Relaxed surfaces of Hf3SiC2 (P63/mmc)

Miller indices refer to the conventional cell with roughly a = 3.3 Å, c = 18.8 Å. A slab's termination, or an adsorbate's site, needn't be the most stable one. Unless it was free, the lattice is the bulk crystal's, which may come from another functional.

A (10-10) slab (16 C, 24 Hf and 8 Si atoms), relaxed in r2SCAN+rVV10:
48
Lattice="3.2851 0 0 0 18.5055 0 0 0 29.2247" pbc="T T F"
Si 0 4.626 8.248
Hf 1.643 2.432 8.553
Hf 1.643 6.821 8.553
C 0 1.259 9.383
C 0 7.994 9.383
Si 1.643 4.626 10.151
Hf 1.643 0.009 10.479
Hf 1.643 9.244 10.479
Hf 0 2.604 11.285
Hf 0 6.649 11.285
C 0 10.625 11.288
C 0 17.134 11.288
C 1.643 1.375 12.245
C 1.643 7.877 12.245
Hf 1.643 11.8 12.218
Hf 1.643 15.958 12.218
Si 0 13.879 13.044
Si 0 4.626 13.119
Hf 0 0.02 13.228
Hf 0 9.233 13.228
Hf 1.643 2.608 14.148
Hf 1.643 6.645 14.148
C 1.643 10.644 14.128
C 1.643 17.114 14.128
C 0 1.391 15.097
C 0 7.861 15.097
Hf 0 11.86 15.077
Hf 0 15.898 15.077
Hf 1.643 9.273 15.996
Hf 1.643 18.486 15.996
Si 1.643 13.879 16.106
Si 1.643 4.626 16.18
Hf 0 2.548 17.006
Hf 0 6.705 17.006
C 0 10.628 16.979
C 0 17.13 16.979
C 1.643 1.372 17.937
C 1.643 7.881 17.937
Hf 1.643 11.857 17.94
Hf 1.643 15.901 17.94
Hf 0 9.262 18.746
Hf 0 18.496 18.746
Si 0 13.879 19.074
C 1.643 10.512 19.841
C 1.643 17.247 19.841
Hf 0 11.685 20.672
Hf 0 16.073 20.672
Si 1.643 13.879 20.977

A (0001) slab (8 C, 12 Hf and 4 Si atoms), relaxed in r2SCAN+rVV10 with the first 10 atoms held:
24
Lattice="3.2851 0 0 0 5.6899 0 0 0 31.447" pbc="T T F"
Hf 0 0 12.126
Hf 1.643 2.845 12.126
C 1.643 0.948 13.497
C 0 3.793 13.497
Hf 0 1.897 14.694
Hf 1.643 4.742 14.694
Si 0 0 16.753
Si 1.643 2.845 16.753
Hf 0 1.897 18.811
Hf 1.643 4.742 18.811
Si 1.643 4.001 7.364
Si 0 5.656 7.46
Hf 1.643 0.896 9.509
Hf 0 3.812 9.616
C 0 1.889 10.708
C 1.643 4.752 10.792
C 1.643 0.949 19.999
C 0 3.794 19.998
Hf 0 0 21.367
Hf 1.643 2.845 21.366
C 0 1.897 22.766
C 1.643 4.742 22.766
Hf 1.643 0.949 23.92
Hf 0 3.794 23.92

A (20-21) slab (32 C, 48 Hf and 16 Si atoms), relaxed in r2SCAN+rVV10 with the first 57 atoms held:
96
Lattice="3.2851 0 0 1.6425 37.1201 0 0 0 30.207" pbc="T T F"
C 3.285 10.301 11.742
Si 1.643 22.846 11.755
C 1.643 1.003 11.978
Hf 1.643 27.459 12.109
C 3.285 16.794 12.241
C 1.643 7.496 12.477
Hf 3.285 20.721 12.543
Si 1.643 32.071 12.464
Hf 1.643 11.422 12.779
Hf 1.643 36.684 12.819
Hf 3.285 24.825 12.858
Hf 1.643 15.527 13.095
Si 3.285 4.177 13.173
C 3.285 28.752 13.16
C 1.643 19.454 13.396
Hf 3.285 8.789 13.528
C 3.285 35.245 13.659
Si 3.285 13.402 13.882
C 1.643 25.947 13.895
Hf 1.643 2.052 13.961
Hf 3.285 18.015 14.237
Hf 1.643 29.874 14.197
Hf 1.643 6.156 14.276
Hf 1.643 33.978 14.513
C 1.643 10.083 14.578
Si 3.285 22.628 14.591
C 3.285 0.785 14.815
Hf 3.285 27.24 14.946
C 1.643 16.576 15.077
C 3.285 7.278 15.314
Si 3.285 31.853 15.301
Hf 1.643 20.503 15.379
Hf 3.285 11.204 15.616
Hf 1.643 24.607 15.695
Hf 3.285 36.466 15.655
Hf 3.285 15.309 15.931
Si 1.643 3.959 16.01
C 1.643 28.534 15.997
C 3.285 19.236 16.233
Hf 1.643 8.571 16.364
C 1.643 35.027 16.496
Si 1.643 13.184 16.719
C 3.285 25.729 16.732
Hf 3.285 1.834 16.797
Hf 3.285 29.655 17.034
Hf 3.285 5.938 17.113
Hf 1.643 17.797 17.073
Hf 3.285 33.76 17.349
C 3.285 9.865 17.415
Si 1.643 22.41 17.428
C 1.643 0.567 17.651
Hf 1.643 27.022 17.783
C 3.285 16.358 17.914
Si 1.643 31.635 18.137
C 1.643 7.06 18.15
Hf 3.285 20.285 18.216
Hf 1.643 10.986 18.452
Si 3.285 4.554 8.26
Hf 1.643 2.347 8.391
Hf 1.643 6.714 8.729
C 3.285 1.108 9.118
Si 3.285 23.035 9.112
C 3.285 7.829 9.636
Hf 1.643 20.944 9.819
Hf 1.643 24.996 10.117
Hf 3.285 36.892 10.109
Si 1.643 4.407 10.162
C 3.285 19.637 10.533
Hf 1.643 8.993 10.817
C 1.643 35.447 10.814
C 3.285 26.202 11.007
Hf 3.285 2.314 11.125
Hf 3.285 6.327 11.434
Hf 1.643 18.25 11.501
Hf 3.285 34.216 11.694
Hf 1.643 36.211 18.402
Hf 3.285 24.417 18.556
Hf 1.643 15.046 18.765
C 3.285 28.345 18.851
Hf 3.285 8.354 19.078
C 1.643 19.046 19.076
C 3.285 34.767 19.382
C 1.643 25.532 19.599
Si 3.285 12.938 19.711
Hf 3.285 17.59 19.784
Hf 1.643 29.545 19.86
Hf 1.643 33.46 20.111
C 1.643 9.519 20.261
Hf 3.285 26.872 20.5
C 1.643 16.255 20.768
Hf 3.285 10.641 21.163
Si 3.285 31.466 21.332
Hf 3.285 15.006 21.487
Si 1.643 12.802 21.625
C 1.643 28.118 21.709
Hf 3.285 29.171 22.602

A (10-11) slab (16 C, 24 Hf and 8 Si atoms), relaxed in r2SCAN+rVV10 with the first 24 atoms held:
48
Lattice="3.2851 0 0 1.6425 18.7229 0 0 0 29.2154" pbc="T T F"
C 3.285 9.924 12.16
Hf 1.643 17.858 12.421
C 1.643 7.07 12.681
Si 3.285 3.708 13.124
C 3.285 16.36 13.15
Hf 1.643 10.963 13.28
Hf 1.643 1.529 13.748
Hf 3.285 8.281 13.827
Hf 1.643 15.032 13.905
Hf 1.643 5.599 14.374
C 3.285 0.202 14.504
Si 3.285 12.853 14.53
C 1.643 9.491 14.972
Hf 3.285 17.426 15.233
C 3.285 6.638 15.493
Si 1.643 3.276 15.936
C 1.643 15.927 15.962
Hf 3.285 10.531 16.092
Hf 3.285 1.097 16.56
Hf 1.643 7.848 16.639
Hf 3.285 14.6 16.717
Hf 3.285 5.166 17.186
Si 1.643 12.421 17.342
C 3.285 18.492 17.316
Hf 1.643 2.244 8.215
Si 3.285 4.458 8.248
C 3.285 0.952 8.845
Hf 1.643 6.579 8.882
Hf 3.285 18.262 9.729
C 3.285 7.615 9.875
Si 1.643 4.169 10.134
C 1.643 16.765 10.329
Hf 3.285 2.004 10.936
Hf 1.643 8.708 11.142
Hf 3.285 15.475 11.119
Hf 3.285 5.988 11.551
C 1.643 0.631 11.676
Si 1.643 13.263 11.769
C 3.285 9.079 17.801
Hf 1.643 16.962 17.953
C 1.643 6.209 18.32
C 3.285 15.445 18.82
Hf 1.643 10.198 18.902
Hf 3.285 7.474 19.324
Hf 1.643 14.086 19.451
Si 3.285 12.001 20.514
C 1.643 8.625 20.629
Hf 3.285 9.608 21.598
